Relaxed point defects in SrCaAg (C2/m)

Each is one defect in a periodic cell, named by the atoms that it adds and removes. Nearby atoms may have rearranged, and its site needn't be the most stable one. Unless it was free, the lattice is the bulk crystal's, which may come from another functional.

One Ag vacancy (Ag15Ca16Sr16, net moment 0.1 μB), relaxed in r2SCAN:
47
Lattice="13.2717 0 0.0023 -8.0683 -8.7713 -7.3176 -8.0683 8.7713 -7.3176" pbc="T T T"
Ca -7.576 0 -14.045
Ag -6.271 -2.196 -12.239
Ag -6.271 2.196 -12.239
Sr -10.325 -2.163 -11.993
Sr -3.812 0 -11.981
Sr -10.325 2.163 -11.993
Sr -7.256 -4.396 -9.945
Sr -0.567 -2.146 -9.941
Sr -7.288 0 -9.909
Sr -0.567 2.146 -9.941
Sr -7.256 4.396 -9.945
Ag 1.927 -4.376 -9.707
Ag -4.758 -2.197 -9.677
Ag -4.758 2.197 -9.677
Ag 1.927 4.376 -9.707
Ag 2.056 0 -9.585
Ca 3.245 -6.589 -7.914
Ca -3.381 -4.413 -7.926
Ca 3.262 -2.247 -7.886
Ca -3.391 0 -7.929
Ca 3.262 2.247 -7.886
Ca -3.381 4.413 -7.926
Ca 3.245 6.589 -7.914
Ca -6.12 -6.617 -6.725
Ca 0.502 -4.395 -6.723
Ca -6.108 -2.223 -6.709
Ca 0.531 0 -6.71
Ca -6.108 2.223 -6.709
Ca 0.502 4.395 -6.723
Ca -6.12 6.617 -6.725
Ag -4.773 0 -4.955
Ag -4.777 -4.447 -4.946
Ag 1.846 -2.208 -4.939
Ag 1.846 2.208 -4.939
Ag -4.777 4.447 -4.946
Sr 4.375 -4.419 -4.667
Sr -2.263 -2.205 -4.701
Sr 4.373 0 -4.719
Sr -2.263 2.205 -4.701
Sr 4.375 4.419 -4.667
Sr 7.491 -2.214 -2.659
Sr 7.491 2.214 -2.659
Sr 0.83 0 -2.638
Ag 3.34 -2.194 -2.396
Ag 9.988 0 -2.394
Ag 3.34 2.194 -2.396
Ca 4.753 0 -0.737

One Sr vacancy (Ag16Ca16Sr15, net moment 0.1 μB), relaxed in r2SCAN:
47
Lattice="13.2717 0 0.0023 -8.0683 -8.7713 -7.3176 -8.0683 8.7713 -7.3176" pbc="T T T"
Ca -7.589 0 -14.024
Ag -12.649 0 -12.275
Ag -6.257 -2.256 -12.236
Ag -6.257 2.256 -12.236
Sr -10.292 -2.229 -11.985
Sr -10.292 2.229 -11.985
Sr -0.615 -2.172 -9.976
Sr -7.128 0 -10.003
Sr -0.615 2.172 -9.976
Sr -7.236 -4.438 -9.929
Sr -7.236 4.438 -9.929
Ag 1.921 -4.394 -9.68
Ag -4.746 -2.257 -9.703
Ag 1.917 0 -9.688
Ag -4.746 2.257 -9.703
Ag 1.921 4.394 -9.68
Ca -3.422 0 -7.971
Ca 3.256 -6.619 -7.861
Ca -3.398 -4.413 -7.912
Ca 3.279 -2.184 -7.935
Ca 3.279 2.184 -7.935
Ca -3.398 4.413 -7.912
Ca 3.256 6.619 -7.861
Ca -6.139 -6.678 -6.686
Ca 0.526 -4.364 -6.722
Ca -6.113 -2.214 -6.727
Ca 0.513 0 -6.74
Ca -6.113 2.214 -6.727
Ca 0.526 4.364 -6.722
Ca -6.139 6.678 -6.686
Ag 1.886 -2.183 -4.963
Ag -4.801 0 -4.956
Ag 1.886 2.183 -4.963
Ag -4.825 -4.422 -4.943
Ag -4.825 4.422 -4.943
Sr 4.383 -4.367 -4.688
Sr -2.295 -2.183 -4.687
Sr 4.403 0 -4.701
Sr -2.295 2.183 -4.687
Sr 4.383 4.367 -4.688
Sr 0.834 0 -2.693
Sr 7.473 -2.206 -2.635
Sr 7.473 2.206 -2.635
Ag 3.353 -2.171 -2.382
Ag 3.353 2.171 -2.382
Ag 9.976 0 -2.346
Ca 4.712 0 -0.608
